Relaxed structures: P63/mmc Cr2AlC(0001) on Cmc21 Gd3GaO6(110)

12 cells of Cr2AlC(0001) on 2 of Gd3GaO6(110), with [11-20] along [001]; the film is strained by −2.7% and −3.5% in the plane and +1.4% along its normal. The learned potential PET-MAD placed the film on the substrate, for up to three pairs of terminations. DFT then relaxed up to 6 Å on each side of the interface, with the rest of the substrate held and the rest of the film rigid, and the same atoms of each slab alone.

The interface (24 Al, 24 C, 48 Cr, 12 Ga, 36 Gd and 72 O atoms), relaxed in r2SCAN+rVV10:
216
Lattice="5.4484 0 0 0 14.2815 0 0 0 46.08" pbc="T T F"
O 1.18 6.855 6.825
O 1.18 13.996 6.825
O 1.304 2.862 7.076
Gd 0.459 4.82 7.103
O 1.304 10.003 7.076
Gd 0.459 11.961 7.103
Ga 0.491 1.279 7.557
Ga 0.491 8.42 7.557
O 4.146 1.398 7.875
O 4.146 8.539 7.875
O 4.213 4.799 8.346
O 4.213 11.94 8.346
Gd 2.949 6.745 8.451
Gd 2.949 13.886 8.451
O 1.555 4.996 8.911
O 1.555 12.137 8.911
Gd 2.767 3.044 8.982
Gd 2.767 10.184 8.982
O 1.464 1.11 9.227
O 1.464 8.251 9.227
O 4.154 6.877 10.333
O 4.154 14.018 10.333
Gd 0.008 4.856 10.513
Gd 0.008 11.997 10.513
O 4.22 2.964 10.716
O 4.22 10.104 10.716
O 1.492 3.222 11.003
O 1.492 10.363 11.003
Gd 0.26 1.367 11.114
Gd 0.26 8.508 11.114
O 1.312 6.468 11.724
O 1.312 13.609 11.724
Ga 3.138 6.652 11.862
Ga 3.138 13.793 11.862
O 4.097 5.167 12.473
O 4.097 12.308 12.473
Gd 2.968 3.183 12.593
Gd 2.968 10.324 12.593
O 3.892 0.855 12.933
O 3.892 7.995 12.933
O 1.168 1.53 13.472
O 1.168 8.67 13.472
Gd 0.243 6.341 13.812
Gd 0.243 13.482 13.812
O 1.372 4.358 13.933
O 1.372 11.499 13.933
Ga 0.413 2.873 14.543
Ga 0.413 10.013 14.543
O 4.043 3.081 14.71
O 4.043 10.222 14.71
Gd 2.968 1.04 15.28
Gd 2.968 8.181 15.28
O 4.209 6.309 15.462
O 4.209 13.449 15.462
O 1.485 6.579 15.678
O 1.485 13.72 15.678
Gd 2.716 4.657 15.967
Gd 2.716 11.798 15.967
O 1.372 2.607 16.128
O 1.372 9.748 16.128
O 4.097 1.363 17.24
O 4.097 8.504 17.24
Gd 5.44 6.453 17.401
Gd 5.44 13.594 17.401
O 4.209 4.531 17.69
O 4.209 11.672 17.69
O 1.485 4.802 17.906
O 1.485 11.943 17.906
Gd 0.243 2.929 18.088
Gd 0.243 10.07 18.088
O 1.318 0.888 18.658
O 1.318 8.029 18.658
Ga 3.138 1.097 18.824
Ga 3.138 8.238 18.824
O 4.097 6.752 19.435
O 4.097 13.893 19.435
Gd 2.968 4.769 19.556
Gd 2.968 11.91 19.556
O 3.892 2.44 19.896
O 3.892 9.581 19.896
O 1.168 3.115 20.434
O 1.168 10.256 20.434
Gd 0.243 0.786 20.774
Gd 0.243 7.927 20.774
O 1.372 5.944 20.895
O 1.372 13.084 20.895
Ga 0.407 4.454 21.457
Ga 0.42 11.585 21.482
O 4.046 4.618 21.71
O 4.059 11.797 21.679
Gd 2.997 9.784 22.372
O 4.225 0.814 22.48
Gd 2.951 2.656 22.48
O 4.248 7.941 22.469
O 1.477 1.028 22.616
O 1.505 8.164 22.627
Gd 2.737 13.4 22.832
Gd 2.732 6.271 22.859
O 1.381 4.238 23.028
O 1.372 11.307 23.057
Gd 0.032 0.893 24.379
Gd 0.092 8.054 24.419
O 4.092 10.074 24.415
O 4.329 6.02 24.475
O 4.225 13.201 24.601
O 4.048 2.808 24.659
O 1.437 13.475 24.676
O 1.581 6.334 24.869
Gd 0.331 4.359 24.992
Gd 0.301 11.502 25.013
O 1.423 2.404 25.308
O 1.427 9.532 25.515
Ga 3.148 9.874 26.143
Gd 2.854 13.405 26.247
Ga 2.936 2.79 26.292
Gd 3.231 6.308 26.265
O 4.174 8.262 26.453
O 4.231 0.621 27.182
O 5.316 4.957 27.177
O 1.222 12.043 27.205
Cr 2.696 11.114 28.408
Cr 2.849 1.454 28.523
Cr 1.279 4.028 28.503
Cr 4.064 4.01 28.49
Cr 4.059 8.601 28.467
Cr 1.328 8.669 28.532
Cr 5.35 1.437 28.591
Cr 0.053 11.179 28.576
Cr 5.407 6.223 28.655
Cr 1.331 13.355 28.733
Cr 4.099 13.561 28.726
Cr 2.645 6.31 28.765
C 1.352 2.347 29.462
C 2.711 9.49 29.52
C 5.401 9.505 29.526
C 4.072 2.373 29.628
C 4.045 11.867 29.606
C 2.682 4.687 29.677
C 1.285 7.139 29.712
C 4.063 7.11 29.703
C 5.413 4.703 29.756
C 1.368 11.828 29.792
C 2.705 14.235 29.766
C 0.011 14.258 29.801
Cr 0.004 3.109 30.738
Cr 2.673 3.106 30.709
Cr 1.338 10.223 30.732
Cr 4.045 10.272 30.683
Cr 1.37 0.843 30.763
Cr 1.331 5.515 30.825
Cr 4.037 5.506 30.826
Cr 2.687 7.94 30.763
Cr 5.399 7.957 30.758
Cr 2.731 12.636 30.84
Cr 5.407 12.621 30.826
Cr 4.08 0.798 30.855
Al 2.697 1.576 32.906
Al 5.44 1.572 32.903
Al 1.341 3.934 32.882
Al 4.062 3.922 32.868
Al 2.694 6.33 32.895
Al 5.412 6.331 32.887
Al 1.328 8.698 32.891
Al 4.049 8.714 32.88
Al 2.698 11.056 32.875
Al 5.413 11.058 32.874
Al 1.34 13.466 32.89
Al 4.064 13.455 32.912
Cr 1.335 0.758 34.985
Cr 4.059 0.758 34.985
Cr 2.697 3.138 34.985
Cr 5.421 3.138 34.985
Cr 1.335 5.518 34.985
Cr 4.059 5.518 34.985
Cr 2.697 7.899 34.985
Cr 5.421 7.899 34.985
Cr 1.335 10.279 34.985
Cr 4.059 10.279 34.985
Cr 2.697 12.659 34.985
Cr 5.421 12.659 34.985
C 1.335 2.341 36.096
C 4.059 2.341 36.096
C 2.697 4.721 36.096
C 5.421 4.721 36.096
C 1.335 7.102 36.096
C 4.059 7.102 36.096
C 2.697 9.482 36.096
C 5.421 9.482 36.096
C 1.335 11.862 36.096
C 4.059 11.862 36.096
C 2.697 14.242 36.096
C 5.421 14.242 36.096
Cr 2.697 1.546 37.187
Cr 5.421 1.546 37.187
Cr 1.335 3.927 37.187
Cr 4.059 3.927 37.187
Cr 2.697 6.307 37.187
Cr 5.421 6.307 37.187
Cr 1.335 8.687 37.187
Cr 4.059 8.687 37.187
Cr 2.697 11.067 37.187
Cr 5.421 11.067 37.187
Cr 1.335 13.448 37.187
Cr 4.059 13.448 37.187
Al 1.329 0.749 39.366
Al 4.053 0.749 39.366
Al 2.691 3.13 39.366
Al 5.416 3.13 39.366
Al 1.329 5.51 39.366
Al 4.053 5.51 39.366
Al 2.691 7.89 39.366
Al 5.416 7.89 39.366
Al 1.329 10.27 39.366
Al 4.053 10.27 39.366
Al 2.691 12.651 39.366
Al 5.416 12.651 39.366

The strained slab of P63/mmc Cr2AlC(0001) alone (24 Al, 24 C and 48 Cr atoms), relaxed in r2SCAN+rVV10:
96
Lattice="5.4484 0 0 0 14.2815 0 0 0 24" pbc="T T F"
Cr 2.662 1.518 6.642
Cr 5.387 1.518 6.642
Cr 1.3 3.898 6.642
Cr 4.024 3.898 6.642
Cr 2.662 6.279 6.642
Cr 5.387 6.279 6.642
Cr 1.3 8.659 6.642
Cr 4.024 8.659 6.642
Cr 2.662 11.039 6.642
Cr 5.387 11.039 6.642
Cr 1.3 13.419 6.642
Cr 4.024 13.419 6.642
C 1.3 2.315 7.692
C 4.024 2.315 7.692
C 2.662 4.695 7.692
C 5.387 4.695 7.692
C 1.3 7.076 7.692
C 4.024 7.076 7.692
C 2.662 9.456 7.692
C 5.387 9.456 7.692
C 1.3 11.836 7.692
C 4.024 11.836 7.692
C 2.662 14.216 7.692
C 5.387 14.216 7.692
Cr 1.3 0.73 8.815
Cr 4.024 0.73 8.815
Cr 2.662 3.111 8.815
Cr 5.387 3.111 8.815
Cr 1.3 5.491 8.815
Cr 4.024 5.491 8.815
Cr 2.662 7.871 8.815
Cr 5.387 7.871 8.815
Cr 1.3 10.251 8.815
Cr 4.024 10.251 8.815
Cr 2.662 12.632 8.815
Cr 5.387 12.632 8.815
Al 2.662 1.531 10.919
Al 5.386 1.531 10.919
Al 1.3 3.911 10.919
Al 4.024 3.911 10.919
Al 2.662 6.292 10.919
Al 5.386 6.292 10.919
Al 1.3 8.672 10.919
Al 4.024 8.672 10.919
Al 2.662 11.052 10.919
Al 5.386 11.052 10.919
Al 1.3 13.432 10.919
Al 4.024 13.432 10.919
Cr 1.3 0.729 13.016
Cr 4.025 0.729 13.016
Cr 2.663 3.109 13.016
Cr 5.387 3.109 13.016
Cr 1.3 5.49 13.016
Cr 4.025 5.49 13.016
Cr 2.663 7.87 13.016
Cr 5.387 7.87 13.016
Cr 1.3 10.25 13.016
Cr 4.025 10.25 13.016
Cr 2.663 12.63 13.016
Cr 5.387 12.63 13.016
C 1.3 2.313 14.126
C 4.024 2.313 14.126
C 2.662 4.693 14.126
C 5.386 4.693 14.126
C 1.3 7.073 14.126
C 4.024 7.073 14.126
C 2.662 9.453 14.126
C 5.386 9.453 14.126
C 1.3 11.834 14.126
C 4.024 11.834 14.126
C 2.662 14.214 14.126
C 5.386 14.214 14.126
Cr 2.662 1.518 15.217
Cr 5.386 1.518 15.217
Cr 1.3 3.898 15.217
Cr 4.024 3.898 15.217
Cr 2.662 6.278 15.217
Cr 5.386 6.278 15.217
Cr 1.3 8.659 15.217
Cr 4.024 8.659 15.217
Cr 2.662 11.039 15.217
Cr 5.386 11.039 15.217
Cr 1.3 13.419 15.217
Cr 4.024 13.419 15.217
Al 1.294 0.721 17.396
Al 4.019 0.721 17.396
Al 2.657 3.101 17.396
Al 5.381 3.101 17.396
Al 1.294 5.481 17.396
Al 4.019 5.481 17.396
Al 2.657 7.862 17.396
Al 5.381 7.862 17.396
Al 1.294 10.242 17.396
Al 4.019 10.242 17.396
Al 2.657 12.622 17.396
Al 5.381 12.622 17.396

The interface (24 Al, 24 C, 48 Cr, 12 Ga, 36 Gd and 72 O atoms), relaxed in r2SCAN+rVV10:
216
Lattice="5.4484 0 0 0 14.2815 0 0 0 46.08" pbc="T T F"
O 1.18 6.855 6.671
O 1.18 13.996 6.671
O 1.304 2.862 6.922
Gd 0.459 4.82 6.948
O 1.304 10.003 6.922
Gd 0.459 11.961 6.948
Ga 0.491 1.279 7.402
Ga 0.491 8.42 7.402
O 4.146 1.398 7.721
O 4.146 8.539 7.721
O 4.213 4.799 8.192
O 4.213 11.94 8.192
Gd 2.949 6.745 8.297
Gd 2.949 13.886 8.297
Gd 2.767 3.044 8.827
O 1.555 4.996 8.756
Gd 2.767 10.184 8.827
O 1.555 12.137 8.756
O 1.464 1.11 9.072
O 1.464 8.251 9.072
O 4.154 6.877 10.178
O 4.154 14.018 10.178
Gd 0.008 4.856 10.359
Gd 0.008 11.997 10.359
O 4.22 2.964 10.562
O 4.22 10.104 10.562
O 1.492 3.222 10.848
O 1.492 10.363 10.848
Gd 0.26 1.367 10.96
Gd 0.26 8.508 10.96
O 1.312 6.468 11.57
O 1.312 13.609 11.57
Ga 3.138 6.652 11.707
Ga 3.138 13.793 11.707
O 4.097 5.167 12.318
O 4.097 12.308 12.318
Gd 2.968 3.183 12.439
Gd 2.968 10.324 12.439
O 3.892 0.855 12.779
O 3.892 7.995 12.779
O 1.168 1.53 13.317
O 1.168 8.67 13.317
Gd 0.243 6.341 13.657
Gd 0.243 13.482 13.657
O 1.372 4.358 13.778
O 1.372 11.499 13.778
Ga 0.413 2.873 14.389
Ga 0.413 10.013 14.389
O 4.043 3.081 14.556
O 4.043 10.222 14.556
Gd 2.968 1.04 15.125
Gd 2.968 8.181 15.125
O 4.209 6.309 15.308
O 4.209 13.449 15.308
O 1.485 6.579 15.524
O 1.485 13.72 15.524
Gd 2.716 4.657 15.813
Gd 2.716 11.798 15.813
O 1.372 2.607 15.973
O 1.372 9.748 15.973
O 4.097 1.363 17.086
O 4.097 8.504 17.086
Gd 5.44 6.453 17.246
Gd 5.44 13.594 17.246
O 4.209 4.531 17.535
O 4.209 11.672 17.535
O 1.485 4.802 17.751
O 1.485 11.943 17.751
Gd 0.243 2.929 17.934
Gd 0.243 10.07 17.934
O 1.318 0.888 18.503
O 1.318 8.029 18.503
Ga 3.138 1.097 18.67
Ga 3.138 8.238 18.67
O 4.097 6.752 19.28
O 4.097 13.893 19.28
Gd 2.968 4.769 19.402
Gd 2.968 11.91 19.402
O 3.892 2.44 19.741
O 3.892 9.581 19.741
O 1.168 3.115 20.28
O 1.168 10.256 20.28
Gd 0.243 0.786 20.62
Gd 0.243 7.927 20.62
O 1.372 5.944 20.741
O 1.372 13.084 20.741
Ga 0.411 4.459 21.334
Ga 0.413 11.6 21.334
O 4.044 4.656 21.538
O 4.045 11.786 21.543
Gd 2.957 2.63 22.163
Gd 2.966 9.784 22.176
O 4.212 0.785 22.283
O 4.226 7.922 22.277
O 1.481 1.006 22.483
O 1.501 8.138 22.476
Gd 2.738 6.235 22.758
Gd 2.714 13.391 22.753
O 1.343 4.224 22.923
O 1.35 11.347 22.912
Gd 0.04 0.925 24.239
O 4.1 2.911 24.162
Gd 0.085 8.088 24.175
O 4.071 9.958 24.229
O 4.237 13.277 24.442
O 4.256 6.189 24.496
O 1.481 6.334 24.705
O 1.495 13.48 24.723
Gd 0.23 4.41 24.901
Gd 0.216 11.58 24.915
O 1.38 2.476 25.214
O 1.344 9.656 25.231
Ga 3.086 2.644 25.758
Ga 3.034 9.929 25.817
Gd 2.981 6.414 26.238
Gd 3.029 13.526 26.247
O 4.144 1.257 26.472
O 3.513 4.192 26.689
O 3.964 11.355 26.653
O 3.496 8.51 26.895
Al 4.427 1.452 28.392
Al 3.091 3.975 28.531
Al 4.382 11.201 28.515
Al 3.097 8.647 28.705
Al 0.389 13.439 28.733
Al 1.744 1.566 28.802
Al 0.434 3.938 28.784
Al 0.395 8.673 28.833
Al 1.617 11.114 28.75
Al 1.658 6.254 28.915
Al 4.464 6.303 28.956
Al 3.098 13.49 29.077
Cr 0.34 0.749 30.82
Cr 4.431 3.139 30.782
Cr 3.07 10.292 30.776
Cr 3.079 0.779 30.91
Cr 1.724 3.152 30.87
Cr 0.347 5.517 30.921
Cr 3.068 5.491 30.913
Cr 1.724 7.889 30.877
Cr 4.436 7.903 30.872
Cr 0.339 10.287 30.859
Cr 4.462 12.639 30.905
Cr 1.696 12.656 30.909
C 0.344 2.342 31.925
C 1.716 9.491 31.94
C 4.423 9.493 31.947
C 3.085 2.359 31.969
C 1.709 4.713 32.014
C 4.434 4.699 31.982
C 0.35 7.112 31.994
C 3.08 7.097 31.988
C 0.351 11.85 32.011
C 3.076 11.855 31.967
C 4.444 14.242 31.982
C 1.705 14.256 31.979
Cr 1.704 1.558 33.069
Cr 4.446 1.555 33.066
Cr 0.342 3.905 33.078
Cr 3.081 3.916 33.094
Cr 1.712 6.31 33.097
Cr 4.436 6.306 33.091
Cr 0.349 8.701 33.07
Cr 3.073 8.695 33.065
Cr 1.72 11.054 33.073
Cr 4.424 11.056 33.084
Cr 3.075 13.449 33.085
Cr 0.352 13.454 33.092
Al 0.347 0.745 35.178
Al 3.072 0.745 35.178
Al 1.71 3.125 35.178
Al 4.434 3.125 35.178
Al 0.347 5.506 35.178
Al 3.072 5.506 35.178
Al 1.71 7.886 35.178
Al 4.434 7.886 35.178
Al 0.347 10.266 35.178
Al 3.072 10.266 35.178
Al 1.71 12.646 35.178
Al 4.434 12.646 35.178
Cr 1.715 1.541 37.282
Cr 4.439 1.541 37.282
Cr 0.352 3.921 37.282
Cr 3.077 3.921 37.282
Cr 1.715 6.301 37.282
Cr 4.439 6.301 37.282
Cr 0.352 8.681 37.282
Cr 3.077 8.681 37.282
Cr 1.715 11.062 37.282
Cr 4.439 11.062 37.282
Cr 0.352 13.442 37.282
Cr 3.077 13.442 37.282
C 0.351 2.336 38.416
C 3.075 2.336 38.416
C 1.713 4.716 38.416
C 4.437 4.716 38.416
C 0.351 7.097 38.416
C 3.075 7.097 38.416
C 1.713 9.477 38.416
C 4.437 9.477 38.416
C 0.351 11.857 38.416
C 3.075 11.857 38.416
C 1.713 14.238 38.416
C 4.437 14.238 38.416
Cr 0.352 0.752 39.484
Cr 3.076 0.752 39.484
Cr 1.714 3.132 39.484
Cr 4.438 3.132 39.484
Cr 0.352 5.513 39.484
Cr 3.076 5.513 39.484
Cr 1.714 7.893 39.484
Cr 4.438 7.893 39.484
Cr 0.352 10.273 39.484
Cr 3.076 10.273 39.484
Cr 1.714 12.653 39.484
Cr 4.438 12.653 39.484

The strained slab of P63/mmc Cr2AlC(0001) alone (24 Al, 24 C and 48 Cr atoms), relaxed in r2SCAN+rVV10:
96
Lattice="5.4484 0 0 0 14.2815 0 0 0 24" pbc="T T F"
Al 1.635 1.538 6.676
Al 4.359 1.538 6.676
Al 0.273 3.919 6.676
Al 2.997 3.919 6.676
Al 1.635 6.299 6.676
Al 4.359 6.299 6.676
Al 0.273 8.679 6.676
Al 2.997 8.679 6.676
Al 1.635 11.059 6.676
Al 4.359 11.059 6.676
Al 0.273 13.44 6.676
Al 2.997 13.44 6.676
Cr 0.273 0.746 8.78
Cr 2.997 0.746 8.78
Cr 1.635 3.126 8.781
Cr 4.359 3.126 8.781
Cr 0.273 5.507 8.781
Cr 2.997 5.507 8.781
Cr 1.635 7.887 8.78
Cr 4.359 7.887 8.78
Cr 0.273 10.267 8.781
Cr 2.997 10.267 8.781
Cr 1.635 12.647 8.78
Cr 4.359 12.647 8.78
C 0.273 2.331 9.89
C 2.997 2.331 9.89
C 1.635 4.711 9.89
C 4.359 4.711 9.89
C 0.273 7.092 9.89
C 2.997 7.092 9.89
C 1.635 9.472 9.89
C 4.359 9.472 9.89
C 0.273 11.852 9.89
C 2.997 11.852 9.89
C 1.635 14.232 9.89
C 4.359 14.232 9.89
Cr 1.635 1.536 10.994
Cr 4.359 1.536 10.994
Cr 0.273 3.916 10.994
Cr 2.997 3.916 10.994
Cr 1.635 6.296 10.994
Cr 4.359 6.296 10.994
Cr 0.273 8.677 10.994
Cr 2.997 8.677 10.994
Cr 1.635 11.057 10.994
Cr 4.359 11.057 10.994
Cr 0.273 13.437 10.994
Cr 2.997 13.437 10.994
Al 0.272 0.735 13.091
Al 2.996 0.735 13.091
Al 1.634 3.115 13.091
Al 4.358 3.115 13.091
Al 0.272 5.495 13.091
Al 2.996 5.495 13.091
Al 1.634 7.876 13.091
Al 4.358 7.876 13.091
Al 0.272 10.256 13.091
Al 2.996 10.256 13.091
Al 1.634 12.636 13.091
Al 4.358 12.636 13.091
Cr 1.639 1.531 15.194
Cr 4.363 1.531 15.194
Cr 0.277 3.911 15.194
Cr 3.001 3.911 15.194
Cr 1.639 6.291 15.194
Cr 4.363 6.291 15.194
Cr 0.277 8.671 15.194
Cr 3.001 8.671 15.194
Cr 1.639 11.052 15.194
Cr 4.363 11.052 15.194
Cr 0.277 13.432 15.194
Cr 3.001 13.432 15.194
C 0.275 2.326 16.329
C 3 2.326 16.329
C 1.637 4.706 16.329
C 4.362 4.706 16.329
C 0.275 7.087 16.329
C 3 7.087 16.329
C 1.637 9.467 16.329
C 4.362 9.467 16.329
C 0.275 11.847 16.329
C 3 11.847 16.329
C 1.637 14.227 16.329
C 4.362 14.227 16.329
Cr 0.276 0.742 17.397
Cr 3 0.742 17.397
Cr 1.638 3.122 17.397
Cr 4.362 3.122 17.397
Cr 0.276 5.503 17.397
Cr 3 5.503 17.397
Cr 1.638 7.883 17.397
Cr 4.362 7.883 17.397
Cr 0.276 10.263 17.397
Cr 3 10.263 17.397
Cr 1.638 12.643 17.397
Cr 4.362 12.643 17.397
